Ta3AgAu2 (C2/m)

This crystal was modelled from TaPt (P4/mmm; itself a constructed crystal) by replacing Pt by Au, then replacing 33.3% of the Au by Ag in an ordered pattern.

We optimised the atoms and lattice with plane-wave PBEsol in our DFT code, keeping the symmetry. For comparison we relaxed it with the hybrid HSE06 (our DFT code), the machine-learned potential PET-OMat-S and r2SCAN (our DFT code).

Computing times, on virtual CPUs of a shared Intel Xeon server
Method | k-points | One run
PBEsol (our DFT code) | 9×9×7 | 3 min on 1 CPU
OFR2 (VASP) | 9×9×7 | not given
r2SCAN (our DFT code) | 9×9×7 | 1.9 min on 1 CPU
HSEsol (our DFT code) | 7×7×6 | 2.4 min on 4 CPUs
HSE06 (our DFT code) | 7×7×6 | 2.7 min on 4 CPUs
RPA@r2SCAN (VASP) | n/a | not given
PET-OMat-S | n/a | under 1 s on 1 CPU
One run is the wall time to compute the 6-atom cell from scratch, at fixed geometry with those k-points, plus any analysis of its bands, orbitals and charges, which differs between methods. The RPA's time for a cell covers about twenty starts of its program, on the primitive cell and several k-meshes, which count as one run.

HSE06 tends to make a metal's bands too wide and its moments too large, so a GGA is often nearer to measurement. The density of states is a broadened average over interpolated bands, and can be 20% or more from the value at the Fermi level itself.

Property | PBEsol | HSE06 | PET-OMat-S | r2SCAN
Formation energy (eV/atom) | 0.045 | 0.120 | 0.079 | 0.095
Volume per atom (Å³) | 16.93 | 17.30 | 17.55 | 17.28
Bulk modulus (GPa) | 206 | 196 | 183 | 199
Density of states within 0.4 eV of E_F (states/eV per atom) | 0.79 | 0.57 | n/a | 0.72
Shear modulus (GPa) | 76 | 75 | 67 | 75
Debye temperature from elasticity (K) | 274 | 274 | 259 | 273

It has no band gap in PBEsol, and the states at the Fermi level are mainly Ta d. It has none in HSEsol or HSE06 either. The force field EAM has no result, as it relaxes the crystal to another structure.

At 0 K, PBEsol finds no imaginary vibration at the zone centre. In PBEsol it is unstable against its elements. The RPA's numerical error is about 5 meV per atom in a crystal with a clear gap and 15 in one without, or at times three times that, so it doesn't resolve smaller differences. Between two structures, the frozen 4f shell of Ta can add up to 5 meV per atom for each 1% by which their volumes differ. In RPA@r2SCAN (VASP), at the PBEsol geometry and so with some strain energy, this crystal's formation energy from the elements is 0.106 eV/atom, and its energy of mixing from TaAu and TaAg in the P4/mmm structure is −23.1 meV/atom.

data_Ta3AgAu2
_symmetry_space_group_name_H-M 'C2/m'
_symmetry_Int_Tables_number 12
_cell_length_a 9.256
_cell_length_b 4.025
_cell_length_c 5.801
_cell_angle_alpha 90
_cell_angle_beta 109.94
_cell_angle_gamma 90
loop_
_atom_site_label
_atom_site_fract_x
_atom_site_fract_y
_atom_site_fract_z
Ta1 0.333 0 0.1679
Ta2 0 0 0.5
Ag1 0 0 0
Au1 0.6655 0 0.3327